Relaxed structures from a DFT study of the reaction O-H* + SiH(NMe2)3 → O-SiH(NMe2)2* + HNMe2 (first ligand exchange) on Si(100)-(2×1), with one OH and one H on each dimer, and every OH on the same side of the row

They can include metastable forms, forms that only their symmetry keeps from distorting, and reference structures, such as a clean host or a free molecule. Many lattices were held, and may come from another functional. Learned potentials proposed many of the starting structures, and made any amorphous part.

A slab (6 C, 43 H, 3 N, 4 O and 57 Si atoms), relaxed in r2SCAN+rVV10 with the first 32 atoms held:
113
Lattice="10.8715 0 0 0 10.8715 0 0 0 30" pbc="T T F"
H 0.806 0.806 6.005
H 6.239 0.804 6
H 1.912 1.912 6.005
H 7.35 1.914 6
H 3.524 3.524 6.005
H 8.957 3.522 6
H 4.63 4.63 6.005
H 10.068 4.632 6
H 0.804 6.239 6
H 6.242 6.242 6.005
H 7.348 7.348 6.005
H 1.914 7.35 6
H 3.522 8.957 6
H 8.959 8.959 6.005
H 4.632 10.068 6
H 10.066 10.066 6.005
Si 0 0 6.928
Si 5.436 0 6.928
Si 2.718 2.718 6.928
Si 8.154 2.718 6.928
Si 0 5.436 6.928
Si 5.436 5.436 6.928
Si 2.718 8.154 6.928
Si 8.154 8.154 6.928
Si 4.077 1.359 8.287
Si 9.513 1.359 8.287
Si 1.359 4.077 8.287
Si 6.795 4.077 8.287
Si 4.077 6.795 8.287
Si 9.513 6.795 8.287
Si 1.359 9.513 8.287
Si 6.795 9.513 8.287
Si 8.134 0.026 9.636
Si 5.457 2.7 9.643
Si 10.847 2.741 9.647
Si 8.183 5.406 9.642
Si 2.695 5.456 9.638
Si 0.023 8.131 9.642
Si 5.413 8.173 9.639
Si 2.729 10.858 9.647
Si 1.346 1.365 10.941
Si 4.068 4.075 10.921
Si 6.798 6.786 10.909
Si 9.519 9.524 10.913
Si 6.814 1.374 11.069
Si 9.518 4.074 11.094
Si 1.35 6.777 11.073
Si 4.069 9.511 11.065
Si 5.45 5.419 12.23
Si 8.172 8.141 12.207
Si 10.86 -0.001 12.267
Si 2.711 2.726 12.256
Si 5.45 0.006 12.428
Si 2.707 8.136 12.45
Si 8.174 2.711 12.503
Si 0.013 5.418 12.503
Si 4.033 1.417 13.684
Si 6.731 4.141 13.738
Si 4.141 6.715 13.686
Si 9.449 6.874 13.716
Si 6.875 9.449 13.652
Si 1.287 9.549 13.711
Si 9.598 1.295 13.794
Si 1.43 3.99 13.795
Si 2.285 0.434 14.889
Si 4.932 3.197 14.927
Si 7.61 6 14.887
Si 5.907 7.696 14.877
Si 10.353 8.667 14.947
Si 0.594 2.126 15.02
Si 3.247 4.942 14.961
Si 8.608 10.361 14.955
H 2.671 0.064 16.284
H 5.287 2.769 16.315
H 7.922 5.745 16.319
H 10.723 8.28 16.345
O 5.43 8.109 16.426
H 9.957 4.956 16.522
O 2.86 5.431 16.511
O 7.956 10.638 16.456
O 0.46 2.244 16.645
H 8.023 3.295 16.711
H 3.37 6.188 16.822
H 5.943 8.83 16.813
H 8.238 0.524 17.009
H 10.771 2.855 17.205
H 6.122 4.759 17.305
H 0.522 5.155 17.533
C 10.304 5.039 17.554
H 9.859 5.944 17.991
Si 8.338 3.176 18.154
N 9.955 3.826 18.306
C 6.044 4.785 18.392
H 10.5 1.201 18.563
N 8.417 1.534 18.71
H 5.047 4.409 18.665
H 6.11 5.836 18.708
H 9.518 10.612 18.683
H 7.13 10.754 18.934
C 9.619 0.773 19.039
H 6.327 1.463 18.989
N 7.088 3.979 18.996
C 7.224 0.917 19.285
H 0.802 3.837 19.522
C 10.582 3.85 19.626
H 9.781 0.73 20.127
H 10.286 2.98 20.214
H 10.304 4.755 20.186
H 7.272 0.897 20.384
C 7.024 3.958 20.444
H 6.062 3.555 20.795
H 7.819 3.33 20.857
H 7.136 4.967 20.868

A slab (6 C, 43 H, 3 N, 4 O and 57 Si atoms), relaxed in r2SCAN+rVV10 with the first 32 atoms held:
113
Lattice="10.8715 0 0 0 10.8715 0 0 0 30" pbc="T T F"
H 0.806 0.806 6.005
H 6.239 0.804 6
H 1.912 1.912 6.005
H 7.35 1.914 6
H 3.524 3.524 6.005
H 8.957 3.522 6
H 4.63 4.63 6.005
H 10.068 4.632 6
H 0.804 6.239 6
H 6.242 6.242 6.005
H 7.348 7.348 6.005
H 1.914 7.35 6
H 3.522 8.957 6
H 8.959 8.959 6.005
H 4.632 10.068 6
H 10.066 10.066 6.005
Si 0 0 6.928
Si 5.436 0 6.928
Si 2.718 2.718 6.928
Si 8.154 2.718 6.928
Si 0 5.436 6.928
Si 5.436 5.436 6.928
Si 2.718 8.154 6.928
Si 8.154 8.154 6.928
Si 4.077 1.359 8.287
Si 9.513 1.359 8.287
Si 1.359 4.077 8.287
Si 6.795 4.077 8.287
Si 4.077 6.795 8.287
Si 9.513 6.795 8.287
Si 1.359 9.513 8.287
Si 6.795 9.513 8.287
Si 8.131 0.026 9.64
Si 5.458 2.696 9.642
Si 10.845 2.741 9.642
Si 8.175 5.413 9.644
Si 2.698 5.457 9.64
Si 0.021 8.132 9.641
Si 5.414 8.173 9.643
Si 2.737 10.852 9.643
Si 1.35 1.358 10.92
Si 4.079 4.078 10.921
Si 6.794 6.793 10.924
Si 9.512 9.518 10.915
Si 6.801 1.365 11.077
Si 9.507 4.073 11.082
Si 1.36 6.791 11.072
Si 4.079 9.513 11.074
Si 2.717 2.716 12.23
Si 5.455 5.416 12.249
Si 8.16 8.156 12.231
Si 10.869 10.865 12.245
Si 8.16 2.709 12.493
Si 0.004 5.429 12.469
Si 2.722 8.147 12.465
Si 5.448 10.87 12.464
Si 9.583 1.275 13.743
Si 4.013 1.426 13.695
Si 1.415 3.987 13.724
Si 4.149 6.716 13.71
Si 9.452 6.868 13.704
Si 6.872 9.445 13.72
Si 1.296 9.569 13.715
Si 6.738 4.136 13.759
Si 2.238 0.487 14.907
Si 4.911 3.213 14.93
Si 3.204 4.929 14.924
Si 7.662 5.965 14.925
Si 5.93 7.654 14.929
Si 10.372 8.653 14.928
Si 0.515 2.182 14.971
Si 8.648 10.359 14.975
H 2.645 0.112 16.297
H 5.208 2.807 16.336
H 8.071 5.676 16.331
H 10.747 8.258 16.324
H 8.832 3.086 16.4
O 0.204 2.54 16.525
O 2.705 5.365 16.473
O 5.415 8.039 16.473
O 8.148 10.706 16.514
H 3.251 6.056 16.867
H 5.946 8.71 16.918
H 8.719 0.441 17.043
H 7.067 3.753 17.168
H 0.786 4.391 17.292
H 0.768 0.68 17.602
Si 9.738 2.922 17.588
H 9.972 5.995 18.046
C 7.18 3.927 18.237
N 0.31 4.278 18.188
H 10.563 10.255 18.154
C 0.039 0.406 18.36
N 9.788 1.337 18.369
H 6.827 4.949 18.455
H 0.808 6.304 18.475
H 1.664 2.732 18.63
N 8.554 3.743 18.635
C 10.823 5.642 18.629
H 6.498 3.231 18.761
C 1.339 3.676 19.066
H 2.199 4.346 19.15
H 0.545 0.385 19.339
H 7.916 1.515 19.326
H 8.587 10.752 19.285
C 8.839 0.943 19.404
H 10.554 5.64 19.683
H 0.919 3.496 20.056
C 8.698 3.939 20.058
H 9.25 1.07 20.417
H 9.699 3.665 20.402
H 8.509 4.985 20.352
H 7.987 3.321 20.632

A slab (6 C, 43 H, 3 N, 4 O and 57 Si atoms), relaxed in r2SCAN+rVV10 with the first 32 atoms held:
113
Lattice="10.8715 0 0 0 10.8715 0 0 0 30" pbc="T T F"
H 0.806 0.806 6.005
H 6.239 0.804 6
H 1.912 1.912 6.005
H 7.35 1.914 6
H 3.524 3.524 6.005
H 8.957 3.522 6
H 4.63 4.63 6.005
H 10.068 4.632 6
H 0.804 6.239 6
H 6.242 6.242 6.005
H 7.348 7.348 6.005
H 1.914 7.35 6
H 3.522 8.957 6
H 8.959 8.959 6.005
H 4.632 10.068 6
H 10.066 10.066 6.005
Si 0 0 6.928
Si 5.436 0 6.928
Si 2.718 2.718 6.928
Si 8.154 2.718 6.928
Si 0 5.436 6.928
Si 5.436 5.436 6.928
Si 2.718 8.154 6.928
Si 8.154 8.154 6.928
Si 4.077 1.359 8.287
Si 9.513 1.359 8.287
Si 1.359 4.077 8.287
Si 6.795 4.077 8.287
Si 4.077 6.795 8.287
Si 9.513 6.795 8.287
Si 1.359 9.513 8.287
Si 6.795 9.513 8.287
Si 8.131 0.024 9.641
Si 5.456 2.699 9.642
Si 10.85 2.74 9.644
Si 8.18 5.409 9.641
Si 2.695 5.458 9.642
Si 0.023 8.131 9.641
Si 5.413 8.177 9.64
Si 2.734 10.855 9.645
Si 1.353 1.363 10.933
Si 4.074 4.078 10.922
Si 6.798 6.793 10.91
Si 9.515 9.515 10.914
Si 6.798 1.366 11.074
Si 9.517 4.074 11.083
Si 1.358 6.793 11.078
Si 4.073 9.514 11.073
Si 5.451 5.429 12.231
Si 8.17 8.138 12.222
Si 10.866 10.865 12.249
Si 2.723 2.718 12.25
Si 5.44 0 12.461
Si 8.163 2.71 12.482
Si 0.009 5.429 12.482
Si 2.72 8.15 12.47
Si 9.567 1.268 13.747
Si 4.021 1.425 13.722
Si 1.435 4.006 13.748
Si 6.737 4.147 13.72
Si 4.153 6.718 13.707
Si 9.451 6.862 13.722
Si 6.873 9.434 13.683
Si 1.287 9.57 13.722
Si 2.222 0.493 14.918
Si 0.506 2.197 14.946
Si 4.946 3.221 14.928
Si 7.645 5.954 14.924
Si 5.934 7.666 14.919
Si 10.366 8.656 14.939
Si 3.235 4.94 14.956
Si 8.618 10.338 14.972
H 2.583 0.123 16.32
H 5.342 2.846 16.319
H 8.004 5.611 16.331
H 10.741 8.272 16.336
O 0.126 2.584 16.502
O 2.8 5.391 16.501
O 5.442 8.098 16.455
O 8.05 10.638 16.489
H 3.326 6.111 16.869
H 5.982 8.786 16.865
H 8.492 3.123 16.984
H 8.641 0.312 17.098
H 3.304 2.236 17.558
Si 9.794 2.761 17.587
H 0.555 0.354 17.685
H 5.433 1.081 18.034
H 3.985 0.054 18.186
N 9.567 1.161 18.259
C 10.719 0.295 18.515
N 3.596 2.088 18.521
C 4.485 0.94 18.586
H 5.219 3.496 18.551
H 8.358 4.977 18.585
H 10.385 10.127 18.611
N 10.194 3.97 18.706
H 9.77 6.04 18.733
H 3.592 4.157 18.834
H 1.181 4.942 18.948
H 1.256 3.175 19.001
C 4.236 3.295 19.017
H 7.751 1.771 19.141
C 9.337 5.081 19.058
C 0.651 4.041 19.289
H 0.38 0.574 19.435
C 8.602 1.117 19.359
H 8.216 0.098 19.479
H 4.736 0.742 19.634
H 4.395 3.201 20.097
H 9.186 5.133 20.145
H 9.049 1.437 20.31
H 0.598 4.068 20.387

A slab (6 C, 43 H, 3 N, 4 O and 57 Si atoms), relaxed in r2SCAN+rVV10 with the first 32 atoms held:
113
Lattice="10.8715 0 0 0 10.8715 0 0 0 30" pbc="T T F"
H 0.806 0.806 6.005
H 6.239 0.804 6
H 1.912 1.912 6.005
H 7.35 1.914 6
H 3.524 3.524 6.005
H 8.957 3.522 6
H 4.63 4.63 6.005
H 10.068 4.632 6
H 0.804 6.239 6
H 6.242 6.242 6.005
H 7.348 7.348 6.005
H 1.914 7.35 6
H 3.522 8.957 6
H 8.959 8.959 6.005
H 4.632 10.068 6
H 10.066 10.066 6.005
Si 0 0 6.928
Si 5.436 0 6.928
Si 2.718 2.718 6.928
Si 8.154 2.718 6.928
Si 0 5.436 6.928
Si 5.436 5.436 6.928
Si 2.718 8.154 6.928
Si 8.154 8.154 6.928
Si 4.077 1.359 8.287
Si 9.513 1.359 8.287
Si 1.359 4.077 8.287
Si 6.795 4.077 8.287
Si 4.077 6.795 8.287
Si 9.513 6.795 8.287
Si 1.359 9.513 8.287
Si 6.795 9.513 8.287
Si 8.128 0.023 9.64
Si 5.444 2.693 9.645
Si 10.852 2.742 9.644
Si 8.186 5.418 9.639
Si 2.696 5.454 9.645
Si 0.019 8.118 9.639
Si 5.414 8.178 9.641
Si 2.745 10.861 9.642
Si 1.373 1.376 10.926
Si 4.054 4.061 10.935
Si 6.808 6.803 10.91
Si 9.504 9.498 10.906
Si 6.785 1.356 11.074
Si 9.523 4.085 11.079
Si 1.353 6.781 11.081
Si 4.081 9.524 11.073
Si 5.477 5.399 12.196
Si 0.036 10.829 12.186
Si 2.686 2.737 12.309
Si 8.145 8.165 12.257
Si 8.158 2.714 12.446
Si 2.719 8.155 12.445
Si 5.433 0.003 12.493
Si 0.012 5.421 12.511
Si 9.603 1.254 13.603
Si 4.169 6.705 13.614
Si 4.001 1.429 13.749
Si 6.741 4.13 13.722
Si 9.447 6.871 13.717
Si 1.3 9.569 13.718
Si 6.855 9.455 13.774
Si 1.394 4.008 13.865
Si 2.206 0.491 14.947
Si 4.937 3.23 14.942
Si 3.269 4.991 14.939
Si 7.658 5.94 14.916
Si 5.906 7.607 14.908
Si 10.364 8.666 14.925
Si 8.684 10.41 14.924
Si 0.415 2.126 14.984
H 2.564 0.093 16.345
H 5.305 2.881 16.349
H 8.04 5.604 16.318
H 10.718 8.309 16.332
O 10.526 2.194 16.447
O 5.257 7.856 16.439
O 8.344 0.1 16.453
O 3.001 5.615 16.464
H 8.965 0.806 16.701
H 3.611 6.332 16.696
H 0.097 5.315 17.045
H 5.779 8.39 17.046
H 10.852 2.667 17.288
H 2.156 3.965 17.671
H 7.32 3.981 17.703
H 1.385 7.159 17.808
H 8.695 2.912 17.974
H 2.135 2.278 18.244
C 8.094 3.7 18.43
Si 10.582 4.996 18.442
C 1.849 3.309 18.487
H 7.35 6.238 18.507
N 0.4 3.393 18.696
N 8.912 4.844 18.794
C 1.274 7.258 18.889
H 0.9 8.269 19.108
H 7.581 3.282 19.31
C 8.109 5.96 19.255
H 2.274 7.167 19.342
H 2.404 3.615 19.386
N 0.37 6.247 19.397
H 8.737 6.832 19.446
H 0.185 1.514 19.622
C -0.001 2.573 19.838
H 9.811 2.702 20.054
H 7.576 5.704 20.184
H 0.57 2.836 20.74
C 0.204 6.283 20.835
H 10.377 5.507 21.16
H 10.675 7.253 21.166
H 1.159 6.125 21.358

A slab (6 C, 43 H, 3 N, 4 O and 57 Si atoms), relaxed in r2SCAN+rVV10 with the first 32 atoms held:
113
Lattice="10.8715 0 0 0 10.8715 0 0 0 30" pbc="T T F"
H 0.806 0.806 6.005
H 6.239 0.804 6
H 1.912 1.912 6.005
H 7.35 1.914 6
H 3.524 3.524 6.005
H 8.957 3.522 6
H 4.63 4.63 6.005
H 10.068 4.632 6
H 0.804 6.239 6
H 6.242 6.242 6.005
H 7.348 7.348 6.005
H 1.914 7.35 6
H 3.522 8.957 6
H 8.959 8.959 6.005
H 4.632 10.068 6
H 10.066 10.066 6.005
Si 0 0 6.928
Si 5.436 0 6.928
Si 2.718 2.718 6.928
Si 8.154 2.718 6.928
Si 0 5.436 6.928
Si 5.436 5.436 6.928
Si 2.718 8.154 6.928
Si 8.154 8.154 6.928
Si 4.077 1.359 8.287
Si 9.513 1.359 8.287
Si 1.359 4.077 8.287
Si 6.795 4.077 8.287
Si 4.077 6.795 8.287
Si 9.513 6.795 8.287
Si 1.359 9.513 8.287
Si 6.795 9.513 8.287
Si 8.132 0.025 9.643
Si 5.462 2.701 9.641
Si 10.849 2.737 9.646
Si 8.182 5.396 9.637
Si 2.697 5.459 9.642
Si 0.028 8.138 9.641
Si 5.41 8.177 9.639
Si 2.723 10.856 9.648
Si 1.341 1.361 10.948
Si 4.083 4.081 10.919
Si 6.794 6.777 10.892
Si 9.529 9.53 10.917
Si 6.802 1.37 11.078
Si 9.512 4.061 11.089
Si 1.361 6.799 11.076
Si 4.064 9.515 11.068
Si 2.74 2.712 12.235
Si 5.447 5.437 12.241
Si 8.187 8.114 12.174
Si 10.844 0.016 12.297
Si 5.428 0.007 12.443
Si 8.164 2.699 12.511
Si 0.013 5.423 12.464
Si 2.716 8.158 12.48
Si 6.873 9.408 13.589
Si 4.014 1.421 13.731
Si 1.45 4.005 13.704
Si 6.727 4.144 13.729
Si 4.152 6.73 13.724
Si 9.45 6.847 13.699
Si 1.288 9.585 13.742
Si 9.554 1.281 13.848
Si 2.214 0.509 14.95
Si 4.929 3.226 14.939
Si 3.219 4.945 14.95
Si 7.647 5.954 14.916
Si 5.959 7.686 14.901
Si 10.363 8.631 14.925
Si 8.575 10.262 14.948
Si 0.529 2.264 14.986
H 2.617 0.124 16.338
H 5.301 2.858 16.342
H 8.018 5.626 16.329
H 10.729 8.224 16.316
O 5.594 8.235 16.433
O 7.797 10.361 16.422
O 0.285 2.945 16.465
O 2.769 5.403 16.485
H 6.155 8.994 16.663
H 3.297 6.116 16.859
H 7.973 1.678 17.14
H 10.592 2.529 17.149
H 8.463 3.382 17.132
H 8.285 10.392 17.286
H 10.741 0.184 17.434
C 8.267 2.515 17.776
H 7.414 2.769 18.42
H 10.078 8.745 18.446
H 1.998 0.946 18.496
N 9.452 2.19 18.569
H 8.365 8.328 18.614
Si 10.123 0.606 18.721
H 10.06 4.187 18.844
C 9.177 8.934 19.035
N 8.833 10.354 18.987
H 6.761 10.173 19.313
C 9.85 3.29 19.439
C 1.858 0.888 19.578
H 7.456 0.873 19.752
C 7.636 10.669 19.752
N 0.486 0.531 19.89
H 2.554 0.136 19.972
H 2.136 1.864 20.005
H 10.753 3.028 19.992
H 9.362 8.598 20.065
H 9.056 3.535 20.16
H 7.72 10.332 20.796
C 0.212 0.425 21.308
H 10.045 0.125 21.475
H 0.377 1.377 21.838
H 0.861 10.542 21.773

A slab (6 C, 43 H, 3 N, 4 O and 57 Si atoms), relaxed in r2SCAN+rVV10 with the first 32 atoms held:
113
Lattice="10.8715 0 0 0 10.8715 0 0 0 30" pbc="T T F"
H 0.806 0.806 6.005
H 6.239 0.804 6
H 1.912 1.912 6.005
H 7.35 1.914 6
H 3.524 3.524 6.005
H 8.957 3.522 6
H 4.63 4.63 6.005
H 10.068 4.632 6
H 0.804 6.239 6
H 6.242 6.242 6.005
H 7.348 7.348 6.005
H 1.914 7.35 6
H 3.522 8.957 6
H 8.959 8.959 6.005
H 4.632 10.068 6
H 10.066 10.066 6.005
Si 0 0 6.928
Si 5.436 0 6.928
Si 2.718 2.718 6.928
Si 8.154 2.718 6.928
Si 0 5.436 6.928
Si 5.436 5.436 6.928
Si 2.718 8.154 6.928
Si 8.154 8.154 6.928
Si 4.077 1.359 8.287
Si 9.513 1.359 8.287
Si 1.359 4.077 8.287
Si 6.795 4.077 8.287
Si 4.077 6.795 8.287
Si 9.513 6.795 8.287
Si 1.359 9.513 8.287
Si 6.795 9.513 8.287
Si 8.129 0.022 9.642
Si 5.449 2.695 9.642
Si 10.85 2.742 9.642
Si 8.179 5.421 9.643
Si 2.694 5.458 9.644
Si 0.02 8.123 9.638
Si 5.414 8.178 9.644
Si 2.746 10.855 9.641
Si 1.369 1.368 10.918
Si 4.064 4.069 10.925
Si 6.802 6.804 10.924
Si 9.504 9.497 10.91
Si 6.785 1.357 11.073
Si 9.519 4.086 11.076
Si 1.356 6.792 11.08
Si 4.082 9.518 11.08
Si 5.46 5.411 12.216
Si 0.028 10.834 12.193
Si 2.705 2.726 12.272
Si 8.151 8.161 12.266
Si 8.154 2.717 12.447
Si 5.437 0 12.493
Si 0.008 5.433 12.495
Si 2.721 8.154 12.464
Si 9.599 1.262 13.617
Si 4.002 1.429 13.739
Si 6.735 4.133 13.722
Si 4.159 6.708 13.664
Si 9.448 6.867 13.736
Si 1.297 9.577 13.723
Si 1.415 4.01 13.79
Si 6.866 9.458 13.775
Si 2.198 0.509 14.941
Si 0.431 2.18 14.938
Si 4.938 3.223 14.939
Si 3.248 4.956 14.946
Si 7.648 5.935 14.931
Si 5.913 7.624 14.928
Si 10.371 8.667 14.939
Si 8.69 10.415 14.943
H 2.572 0.119 16.337
H 5.309 2.867 16.343
H 7.986 5.572 16.342
H 10.746 8.304 16.342
O 10.561 2.416 16.386
O 8.326 0.076 16.478
O 2.875 5.466 16.493
O 5.303 7.918 16.46
H 8.847 0.851 16.741
H 3.433 6.191 16.804
H 5.829 8.493 17.024
H 0.106 2.847 17.199
H 0.688 5.334 17.635
H 9.836 4.947 17.802
H 10.768 10.613 18.032
H 1.017 1.098 18.19
C 10.799 4.943 18.317
H 2.361 3.879 18.63
H 8.662 3.001 18.674
N 0.28 3.572 18.716
C 0.414 0.39 18.756
H 10.736 5.617 19.186
C 1.602 3.548 19.347
H 1.093 10.626 19.343
Si 9.85 2.702 19.514
N 10.351 1.071 19.633
H 1.849 2.539 19.682
H 8.984 10.328 19.738
H 1.645 4.219 20.218
C 9.55 0.129 20.399
H 7.757 4.332 20.408
H 8.842 0.66 21.039
H 10.191 10.378 21.039
N 9.409 3.231 21.08
C 8.313 4.142 21.329
H 8.667 5.109 21.718
H 0.109 2.216 22.023
H 7.613 3.727 22.07
C 10.18 2.92 22.265
H 10.634 3.82 22.707
H 9.547 2.459 23.038

A slab (6 C, 43 H, 3 N, 4 O and 57 Si atoms), relaxed in r2SCAN+rVV10 with the first 32 atoms held:
113
Lattice="10.8715 0 0 0 10.8715 0 0 0 30" pbc="T T F"
H 0.806 0.806 6.006
H 6.239 0.804 6
H 1.912 1.912 6.006
H 7.35 1.914 6
H 3.524 3.524 6.006
H 8.957 3.522 6
H 4.63 4.63 6.006
H 10.068 4.632 6
H 0.804 6.239 6
H 6.242 6.242 6.006
H 7.348 7.348 6.006
H 1.914 7.35 6
H 3.522 8.957 6
H 8.959 8.959 6.006
H 4.632 10.068 6
H 10.066 10.066 6.006
Si 0 0 6.928
Si 5.436 0 6.928
Si 2.718 2.718 6.928
Si 8.154 2.718 6.928
Si 0 5.436 6.928
Si 5.436 5.436 6.928
Si 2.718 8.154 6.928
Si 8.154 8.154 6.928
Si 4.077 1.359 8.287
Si 9.513 1.359 8.287
Si 1.359 4.077 8.287
Si 6.795 4.077 8.287
Si 4.077 6.795 8.287
Si 9.513 6.795 8.287
Si 1.359 9.513 8.287
Si 6.795 9.513 8.287
Si 8.129 0.022 9.642
Si 5.445 2.693 9.644
Si 10.852 2.742 9.643
Si 8.186 5.42 9.641
Si 2.693 5.458 9.644
Si 0.018 8.121 9.641
Si 5.414 8.179 9.642
Si 2.745 10.86 9.643
Si 1.372 1.376 10.925
Si 4.056 4.067 10.929
Si 6.808 6.807 10.915
Si 9.503 9.499 10.911
Si 6.785 1.356 11.074
Si 9.525 4.087 11.08
Si 1.351 6.784 11.083
Si 4.082 9.522 11.075
Si 5.472 5.405 12.196
Si 0.034 10.834 12.19
Si 2.691 2.742 12.296
Si 8.146 8.165 12.266
Si 8.159 2.716 12.444
Si 2.718 8.155 12.45
Si 5.435 0.002 12.493
Si 0.012 5.424 12.514
Si 9.603 1.259 13.612
Si 4.165 6.703 13.625
Si 4.001 1.435 13.736
Si 6.739 4.133 13.713
Si 9.444 6.868 13.732
Si 1.3 9.573 13.718
Si 6.858 9.458 13.781
Si 1.406 4.009 13.853
Si 2.208 0.499 14.938
Si 4.948 3.223 14.937
Si 7.646 5.934 14.928
Si 5.901 7.612 14.913
Si 10.369 8.665 14.933
Si 8.691 10.413 14.936
Si 0.416 2.146 14.982
Si 3.276 4.978 14.952
H 2.624 0.097 16.313
H 5.351 2.858 16.329
H 7.989 5.571 16.339
H 10.739 8.299 16.335
O 10.509 2.298 16.434
O 5.245 7.877 16.438
O 8.358 0.105 16.465
O 3.002 5.588 16.481
H 8.913 0.873 16.684
H 3.558 6.352 16.692
H 5.786 8.381 17.055
H 0.1 2.539 17.3
H 2.757 2.781 17.312
H 1.307 4.737 17.701
H 1.259 9.997 17.833
H 0.192 0.471 18.237
H 4.383 4.207 18.266
H 10.49 4.734 18.251
H 3.568 10.043 18.429
C 0.645 4.463 18.524
C 1.011 10.729 18.615
Si 2.337 2.343 18.67
N 0.724 3.022 18.798
N 2.168 0.665 18.96
C 4.494 3.969 19.325
C 3.323 10.712 19.269
H 0.934 5.055 19.405
H 4.196 0.462 19.477
H 5.525 3.627 19.497
H 0.649 10.166 19.488
H 9.681 2.831 19.656
N 3.536 2.955 19.718
C 10.732 2.664 19.922
H 4.35 4.898 19.897
H 3.129 10.081 20.149
H 10.858 1.616 20.193
H 0.083 3.278 20.807
C 3.587 2.624 21.127
H 2.852 1.851 21.364
H 4.58 2.244 21.411
H 3.378 3.501 21.758

A slab (4 C, 36 H, 2 N, 4 O and 57 Si atoms), relaxed in r2SCAN+rVV10 with the first 32 atoms held:
103
Lattice="10.8715 0 0 0 10.8715 0 0 0 30" pbc="T T F"
H 0.806 0.806 6.005
H 6.239 0.804 6
H 1.912 1.912 6.005
H 7.35 1.914 6
H 3.524 3.524 6.005
H 8.957 3.522 6
H 4.63 4.63 6.005
H 10.068 4.632 6
H 0.804 6.239 6
H 6.242 6.242 6.005
H 7.348 7.348 6.005
H 1.914 7.35 6
H 3.522 8.957 6
H 8.959 8.959 6.005
H 4.632 10.068 6
H 10.066 10.066 6.005
Si 0 0 6.928
Si 5.436 0 6.928
Si 2.718 2.718 6.928
Si 8.154 2.718 6.928
Si 0 5.436 6.928
Si 5.436 5.436 6.928
Si 2.718 8.154 6.928
Si 8.154 8.154 6.928
Si 4.077 1.359 8.287
Si 9.513 1.359 8.287
Si 1.359 4.077 8.287
Si 6.795 4.077 8.287
Si 4.077 6.795 8.287
Si 9.513 6.795 8.287
Si 1.359 9.513 8.287
Si 6.795 9.513 8.287
Si 8.13 0.025 9.642
Si 5.455 2.699 9.642
Si 10.85 2.739 9.644
Si 8.182 5.407 9.639
Si 2.695 5.459 9.643
Si 0.024 8.131 9.64
Si 5.413 8.176 9.64
Si 2.734 10.856 9.645
Si 1.353 1.362 10.935
Si 4.072 4.076 10.924
Si 6.799 6.788 10.905
Si 9.516 9.515 10.913
Si 6.793 1.365 11.076
Si 9.516 4.07 11.082
Si 1.359 6.796 11.078
Si 4.073 9.516 11.071
Si 5.454 5.424 12.229
Si 8.17 8.134 12.213
Si 2.721 2.717 12.256
Si 10.868 10.863 12.25
Si 5.432 0.003 12.466
Si 8.159 2.708 12.482
Si 0.01 5.427 12.478
Si 2.72 8.157 12.471
Si 9.563 1.262 13.742
Si 4.011 1.426 13.737
Si 6.735 4.142 13.726
Si 4.158 6.722 13.695
Si 9.453 6.859 13.712
Si 6.871 9.429 13.67
Si 1.292 9.578 13.732
Si 1.434 4.011 13.752
Si 2.211 0.503 14.949
Si 0.489 2.206 14.946
Si 4.941 3.225 14.939
Si 3.243 4.951 14.948
Si 7.649 5.953 14.916
Si 5.94 7.661 14.911
Si 10.368 8.648 14.93
Si 8.62 10.321 14.959
H 5.308 2.866 16.344
H 8.014 5.615 16.321
H 10.728 8.274 16.334
H 2.57 0.138 16.354
H 8.338 2.986 16.432
O 0.04 2.617 16.489
O 2.832 5.425 16.49
O 5.457 8.084 16.452
O 8.046 10.584 16.48
H 3.363 6.148 16.844
H 5.999 8.771 16.859
H 8.572 0.333 17.073
Si 9.532 2.887 17.311
H 0.898 4.601 17.785
H 10.818 6.084 17.929
N 9.208 1.428 18.223
N 9.735 4.301 18.229
H 0.346 0.81 18.308
C 0.087 5.072 18.338
H 7.165 1.879 18.466
H 8.463 5.936 18.617
H 7.686 4.355 18.715
C 10.328 0.818 18.941
C 8.614 4.893 18.929
C 7.993 1.451 19.039
H 10.08 10.654 19.2
H 7.713 0.428 19.314
H 0.395 5.176 19.389
H 10.564 1.356 19.871
H 8.124 2.031 19.964
H 8.766 4.889 20.019
